Relaxed crystal structures

WSi2 (I4/mmm), relaxed in PBEsol:
{"group": "I4/mmm", "cell": {"a": 3.203, "c": 7.815}, "sites": [["W", "2a", 0, 0, 0], ["Si", "4e", 0, 0, 0.3346]]}
